Relaxed surfaces of ZrNi5Zn7 (Imm2)

Miller indices refer to the conventional cell with roughly a = 5.0 Å, b = 8.4 Å, c = 8.4 Å. A slab's termination, or an adsorbate's site, needn't be the most stable one. Unless it was free, the lattice is the bulk crystal's, which may come from another functional.

A (001) slab with CO added as an adsorbate (CNi10OZn14Zr2), relaxed in RPBE with the first 13 atoms held:
28
Lattice="5.0342 0 0 0 8.5386 0 0 0 22.5138" pbc="T T F"
Zn 0 2.634 6.248
Zn 0 5.904 6.248
Zn 2.517 1.382 6.264
Zn 2.517 7.157 6.264
Zr 2.517 4.269 6.842
Zn 0 0 7.805
Ni 0 4.269 8.204
Ni 1.28 2.183 8.427
Ni 3.754 2.183 8.427
Ni 1.28 6.356 8.427
Ni 3.754 6.356 8.427
Zn 2.517 0 8.669
Zn 2.517 4.269 9.509
Zn 0 2.861 10.494
Zn 0 5.58 10.464
Zn 2.517 6.825 10.549
Zn 2.517 1.737 10.575
Zr 5.034 8.471 10.967
Ni 2.517 0.01 12.524
Zn 2.517 4.319 12.557
Ni 1.209 6.495 12.55
Ni 3.825 6.495 12.55
Ni 1.224 2.09 12.686
Ni 3.808 2.089 12.687
Zn 0 4.295 13.013
Zn 0 8.477 13.659
C 2.515 1.485 13.98
O 2.513 1.394 15.178

A (001) slab with CO2H added as an adsorbate (CHNi10O2Zn14Zr2), relaxed in RPBE with the first 13 atoms held:
30
Lattice="5.0342 0 0 0 8.5386 0 0 0 22.5138" pbc="T T F"
Zn 0 0 6.294
Zn 0 4.269 7.011
Zn 2.517 4.269 7.303
Ni 1.213 2.05 7.405
Ni 3.822 2.05 7.405
Ni 1.213 6.489 7.405
Ni 3.822 6.489 7.405
Ni 2.517 0 7.616
Zr 0 0 8.99
Zn 2.517 1.753 9.424
Zn 2.517 6.785 9.424
Zn 0 2.906 9.509
Zn 0 5.632 9.509
Zn 2.494 4.269 10.571
Zn 2.518 0 11.286
Ni 3.762 2.17 11.548
Ni 3.762 6.369 11.548
Ni 1.271 2.178 11.569
Ni 1.271 6.361 11.569
Ni 0.003 4.269 11.758
Zn 0.003 0 12.164
Zr 2.631 4.269 13.393
Zn 2.489 1.319 13.664
Zn 5.002 2.495 13.657
Zn 5.002 6.044 13.657
Zn 2.489 7.22 13.664
C 3.506 4.269 15.483
O 2.239 4.269 15.631
H 0.164 4.269 16.354
O 4.248 4.269 16.595

A (001) slab with CO2H added as an adsorbate (CHNi10O2Zn14Zr2), relaxed in RPBE with the first 13 atoms held:
30
Lattice="5.0342 0 0 0 8.5386 0 0 0 22.5138" pbc="T T F"
Zn 0 0 6.294
Zn 0 4.269 7.011
Zn 2.517 4.269 7.303
Ni 1.213 2.05 7.405
Ni 3.822 2.05 7.405
Ni 1.213 6.489 7.405
Ni 3.822 6.489 7.405
Ni 2.517 0 7.616
Zr 0 0 8.99
Zn 2.517 1.753 9.424
Zn 2.517 6.785 9.424
Zn 0 2.906 9.509
Zn 0 5.632 9.509
Zn 2.509 4.27 10.406
Zn 2.518 0.001 11.245
Ni 1.284 6.373 11.542
Ni 1.261 2.211 11.617
Ni 3.755 2.21 11.601
Ni 3.759 6.359 11.579
Ni 0.011 4.288 11.835
Zn 5.014 0.027 12.173
Zr 2.57 4.271 13.161
Zn 2.452 1.193 13.587
Zn 0.044 2.476 13.747
Zn 0.077 6.12 13.668
Zn 2.555 7.166 13.745
O 3.12 3.9 15.308
C 4.079 3.078 15.457
O 4.298 2.735 16.747
H 0.021 2.12 16.76

A (001) slab with H added as an adsorbate (HNi10Zn14Zr2), relaxed in RPBE with the first 13 atoms held:
27
Lattice="5.0342 0 0 0 8.5386 0 0 0 22.5138" pbc="T T F"
Zn 0 0 6.294
Zn 0 4.269 7.011
Zn 2.517 4.269 7.303
Ni 1.213 2.05 7.405
Ni 3.822 2.05 7.405
Ni 1.213 6.489 7.405
Ni 3.822 6.489 7.405
Ni 2.517 0 7.616
Zr 0 0 8.99
Zn 2.517 1.753 9.424
Zn 2.517 6.785 9.424
Zn 0 2.906 9.509
Zn 0 5.632 9.509
Zn 2.517 4.269 10.342
Zn 2.517 0 11.34
Ni 1.274 2.165 11.607
Ni 3.76 2.165 11.607
Ni 0 4.269 11.647
Ni 1.274 6.372 11.608
Ni 3.76 6.372 11.608
Zn 0 0.001 12.127
Zr 2.517 4.266 13.061
Zn 0 2.761 13.728
Zn 0 5.773 13.728
Zn 2.517 1.456 13.795
Zn 2.517 7.076 13.794
H 2.517 8.535 14.711

A (001) slab with H added as an adsorbate (HNi10Zn14Zr2), relaxed in RPBE with the first 13 atoms held:
27
Lattice="5.0342 0 0 0 8.5386 0 0 0 22.5138" pbc="T T F"
Zn 0 2.634 6.248
Zn 0 5.904 6.248
Zn 2.517 1.382 6.264
Zn 2.517 7.157 6.264
Zr 2.517 4.269 6.842
Zn 0 0 7.805
Ni 0 4.269 8.204
Ni 1.28 2.183 8.427
Ni 3.754 2.183 8.427
Ni 1.28 6.356 8.427
Ni 3.754 6.356 8.427
Zn 2.517 0 8.669
Zn 2.517 4.269 9.509
Zn 0.001 2.892 10.489
Zn 0 5.617 10.476
Zn 2.518 1.741 10.561
Zn 2.518 6.819 10.558
Zr 0 8.514 11.025
Ni 2.517 0.001 12.448
Ni 1.207 2.08 12.62
Ni 3.829 2.081 12.621
Ni 1.212 6.495 12.572
Ni 3.823 6.495 12.573
Zn 2.519 4.293 12.673
Zn 0.002 4.289 12.979
H 2.518 1.449 13.435
Zn 0.001 0 13.715

A (001) slab with H added as an adsorbate (HNi10Zn14Zr2), relaxed in RPBE with the first 13 atoms held:
27
Lattice="5.0342 0 0 0 8.5386 0 0 0 22.5138" pbc="T T F"
Zn 0 0 6.294
Zn 0 4.269 7.011
Zn 2.517 4.269 7.303
Ni 1.213 2.05 7.405
Ni 3.822 2.05 7.405
Ni 1.213 6.489 7.405
Ni 3.822 6.489 7.405
Ni 2.517 0 7.616
Zr 0 0 8.99
Zn 2.517 1.753 9.424
Zn 2.517 6.785 9.424
Zn 0 2.906 9.509
Zn 0 5.632 9.509
Zn 2.573 4.269 10.357
Zn 2.521 0 11.334
Ni 1.264 2.173 11.594
Ni 3.778 2.184 11.582
Ni 5.029 4.269 11.643
Ni 1.264 6.365 11.594
Ni 3.778 6.354 11.582
Zn 0.003 0 12.22
Zr 2.344 4.269 13.086
Zn 2.569 1.398 13.712
Zn 5.006 2.695 13.744
Zn 5.006 5.844 13.744
Zn 2.569 7.14 13.712
H 0.9 4.269 14.577

A (001) slab with OH added as an adsorbate (HNi10OZn14Zr2), relaxed in RPBE with the first 13 atoms held:
28
Lattice="5.0342 0 0 0 8.5386 0 0 0 22.5138" pbc="T T F"
Zn 0 0 6.294
Zn 0 4.269 7.011
Zn 2.517 4.269 7.303
Ni 1.213 2.05 7.405
Ni 3.822 2.05 7.405
Ni 1.213 6.489 7.405
Ni 3.822 6.489 7.405
Ni 2.517 0 7.616
Zr 0 0 8.99
Zn 2.517 1.753 9.424
Zn 2.517 6.785 9.424
Zn 0 2.906 9.509
Zn 0 5.632 9.509
Zn 2.517 4.269 10.509
Zn 2.517 0 11.267
Ni 1.281 2.175 11.568
Ni 3.753 2.175 11.568
Ni 1.282 6.363 11.568
Ni 3.753 6.363 11.568
Ni 0 4.269 11.826
Zn 0 0 12.139
Zr 2.517 4.271 13.322
Zn 0 2.432 13.645
Zn 0 6.108 13.645
Zn 2.517 1.289 13.685
Zn 2.517 7.252 13.684
O 2.517 4.27 15.278
H 2.517 4.295 16.24

A (001) slab with OH added as an adsorbate (HNi10OZn14Zr2), relaxed in RPBE with the first 13 atoms held:
28
Lattice="5.0342 0 0 0 8.5386 0 0 0 22.5138" pbc="T T F"
Zn 0 0 6.294
Zn 0 4.269 7.011
Zn 2.517 4.269 7.303
Ni 1.213 2.05 7.405
Ni 3.822 2.05 7.405
Ni 1.213 6.489 7.405
Ni 3.822 6.489 7.405
Ni 2.517 0 7.616
Zr 0 0 8.99
Zn 2.517 1.753 9.424
Zn 2.517 6.785 9.424
Zn 0 2.906 9.509
Zn 0 5.632 9.509
Zn 2.523 4.269 10.291
Zn 2.518 0 11.389
Ni 1.273 2.158 11.61
Ni 3.762 2.154 11.621
Ni 5.03 4.269 11.608
Ni 1.273 6.38 11.61
Ni 3.762 6.384 11.621
Zn 5.033 0 12.067
Zr 2.517 4.269 12.995
Zn 0.007 2.849 13.73
Zn 0.007 5.689 13.73
Zn 2.508 1.621 13.875
Zn 2.508 6.917 13.875
O 2.62 0 15.02
H 1.969 0 15.741

A (001) slab with OH added as an adsorbate (HNi10OZn14Zr2), relaxed in RPBE with the first 13 atoms held:
28
Lattice="5.0342 0 0 0 8.5386 0 0 0 22.5138" pbc="T T F"
Zn 0 0 6.294
Zn 0 4.269 7.011
Zn 2.517 4.269 7.303
Ni 1.213 2.05 7.405
Ni 3.822 2.05 7.405
Ni 1.213 6.489 7.405
Ni 3.822 6.489 7.405
Ni 2.517 0 7.616
Zr 0 0 8.99
Zn 2.517 1.753 9.424
Zn 2.517 6.785 9.424
Zn 0 2.906 9.509
Zn 0 5.632 9.509
Zn 2.516 4.268 10.501
Zn 2.518 0.004 11.269
Ni 1.278 2.176 11.566
Ni 3.756 2.177 11.565
Ni 1.282 6.359 11.571
Ni 3.753 6.36 11.572
Ni 0 4.269 11.828
Zn 0 0.002 12.14
Zr 2.519 4.24 13.313
Zn 0.001 6.11 13.645
Zn 2.519 1.302 13.695
Zn 0 2.431 13.659
Zn 2.517 7.262 13.668
O 2.522 4.365 15.284
H 2.531 3.847 16.098

A (001) slab with O added as an adsorbate (Ni10OZn14Zr2), relaxed in RPBE with the first 13 atoms held:
27
Lattice="5.0342 0 0 0 8.5386 0 0 0 22.5138" pbc="T T F"
Zn 0 0 6.294
Zn 0 4.269 7.011
Zn 2.517 4.269 7.303
Ni 1.213 2.05 7.405
Ni 3.822 2.05 7.405
Ni 1.213 6.489 7.405
Ni 3.822 6.489 7.405
Ni 2.517 0 7.616
Zr 0 0 8.99
Zn 2.517 1.753 9.424
Zn 2.517 6.785 9.424
Zn 0 2.906 9.509
Zn 0 5.632 9.509
Zn 2.513 4.253 10.494
Zn 2.531 8.528 11.34
Ni 1.274 2.141 11.521
Ni 3.773 6.381 11.516
Ni 3.772 2.157 11.573
Ni 1.275 6.358 11.622
Ni 5.032 4.259 11.736
Zn 5.028 8.522 12.206
Zr 2.611 4.338 13.27
Zn 2.555 1.378 13.737
Zn 0.096 2.527 13.662
Zn 0.01 5.929 13.677
Zn 2.433 7.309 13.761
O 3.307 5.53 14.655
